Relaxed crystal structures

LaRhHg2 (Cmcm), relaxed in r2SCAN:
{"group": "Cmcm", "cell": {"a": 4.293, "b": 9.866, "c": 8.6}, "sites": [["La", "4c", 0, 0.0594, 0.25], ["Rh", "4c", 0, 0.7996, 0.25], ["Hg", "8f", 0, 0.3536, 0.0409]]}

LaSi (Cmcm), relaxed in PBEsol:
{"group": "Cmcm", "cell": {"a": 4.53, "b": 13.205, "c": 6.591}, "sites": [["La", "4c", 0, 0.0528, 0.25], ["La", "4c", 0, 0.7746, 0.25], ["Si", "8f", 0, 0.4086, 0.0628]]}

LaRuIn2 (Cmcm), relaxed in r2SCAN:
{"group": "Cmcm", "cell": {"a": 4.651, "b": 10.085, "c": 7.923}, "sites": [["La", "4c", 0, 0.0504, 0.25], ["Ru", "4c", 0, 0.812, 0.25], ["In", "8f", 0, 0.3472, 0.0468]]}

YRuIn2 (Cmcm), relaxed in r2SCAN:
{"group": "Cmcm", "cell": {"a": 4.042, "b": 10.077, "c": 8.546}, "sites": [["Y", "4c", 0, 0.0701, 0.25], ["Ru", "4c", 0, 0.7798, 0.25], ["In", "8f", 0, 0.3538, 0.046]]}

LaNiAu2 (Cmcm), relaxed in r2SCAN:
{"group": "Cmcm", "cell": {"a": 4.227, "b": 9.902, "c": 7.532}, "sites": [["La", "4c", 0, 0.064, 0.25], ["Ni", "4c", 0, 0.7791, 0.25], ["Au", "8f", 0, 0.3537, 0.0563]]}
